Relaxed structures: P42/mnm TaO2(100) on P63/mmc MoS2(0001)

2 cells of TaO2(100) on 3 of MoS2(0001), with [01-1] along [1-100]; the film is strained by −3.6% and −3.8% in the plane and +4.2% along its normal. The learned potential PET-MAD placed the film on the substrate, for up to three pairs of terminations. DFT then relaxed up to 6 Å on each side of the interface, with the rest of the substrate held and the rest of the film rigid, and the same atoms of each slab alone.

The interface (12 Mo, 20 O, 24 S and 10 Ta atoms), relaxed in r2SCAN+rVV10:
66
Lattice="0 5.4989 0 -4.7622 -2.7494 0 0 0 50.4" pbc="T T F"
S -3.176 -1.832 6.779
S -1.589 0.918 6.779
S -0.001 3.667 6.779
Mo -1.59 -0.916 8.334
Mo -3.177 1.833 8.334
Mo -0.002 1.833 8.334
S -3.177 -1.831 9.89
S -1.589 0.918 9.89
S -0.002 3.668 9.89
S -1.587 -0.916 12.939
S -3.175 1.833 12.939
S 0 1.833 12.939
Mo -3.175 -1.833 14.495
Mo -1.587 0.916 14.495
Mo 0 3.666 14.495
S -1.587 -0.916 16.051
S -3.175 1.833 16.051
S 0 1.833 16.051
S -3.175 -1.833 19.141
S -1.587 0.916 19.141
S 0 3.666 19.141
Mo -1.587 -0.916 20.696
Mo -3.175 1.833 20.696
Mo 0 1.833 20.696
S -3.175 -1.833 22.252
S -1.587 0.916 22.252
S 0 3.666 22.252
S -1.585 -0.914 25.365
S -3.177 1.832 25.361
S -0.003 1.835 25.366
Mo -1.592 0.917 26.921
Mo -3.172 3.666 26.915
Mo 0 3.669 26.923
S -4.76 -0.925 28.469
S -1.589 -0.915 28.486
S -3.179 1.842 28.464
O -3.861 0.576 31.15
O -1.764 1.927 31.213
Ta -0.186 2.204 32.15
Ta -2.47 0.649 32.578
O -0.534 0.348 32.83
O -3.2 -1.169 32.904
O -0.757 3.211 33.645
O -3.112 1.783 33.882
Ta -2.51 3.68 34.723
Ta -0.29 4.969 34.71
O -4.38 -1.525 35.623
O -1.993 -0.147 35.797
O -4.389 1.221 36.274
O -1.995 2.61 36.291
Ta -2.598 0.894 37.279
Ta -0.217 2.268 37.279
O -3.207 -0.81 38.289
O -0.826 0.565 38.289
O -3.187 1.917 38.896
O -0.805 3.291 38.896
Ta -2.598 3.654 39.831
Ta -0.217 5.028 39.831
O -4.411 -1.462 40.81
O -2.03 -0.088 40.81
O -4.491 1.427 41.624
O -2.11 2.802 41.624
Ta -2.627 0.955 42.274
Ta -0.246 2.33 42.274
O -3.587 -0.135 43.557
O -1.206 1.24 43.557

The strained slab of P42/mnm TaO2(100) alone (20 O and 10 Ta atoms), relaxed in r2SCAN+rVV10:
30
Lattice="0 5.4989 0 -4.7622 -2.7494 0 0 0 25.6" pbc="T T F"
O -3.762 -0.007 6.331
O -1.965 2.499 6.913
Ta -2.663 0.838 7.662
Ta -0.227 2.297 7.748
O -0.843 0.553 8.63
O -3.181 -0.821 8.722
O -3.203 1.916 9.252
O -0.825 3.333 9.309
Ta -2.64 3.595 10.278
Ta -0.164 5.031 10.268
O -4.411 -1.494 11.251
O -1.99 -0.156 11.258
O -4.405 1.243 11.863
O -2.004 2.627 11.883
Ta -2.595 0.882 12.821
Ta -0.214 2.257 12.821
O -3.204 -0.822 13.831
O -0.823 0.553 13.831
O -3.183 1.905 14.437
O -0.802 3.28 14.437
Ta -2.595 3.642 15.372
Ta -0.214 5.017 15.372
O -4.408 -1.474 16.352
O -2.027 -0.099 16.352
O -4.488 1.416 17.165
O -2.107 2.791 17.165
Ta -2.624 0.944 17.816
Ta -0.243 2.318 17.816
O -3.584 -0.146 19.099
O -1.203 1.229 19.099
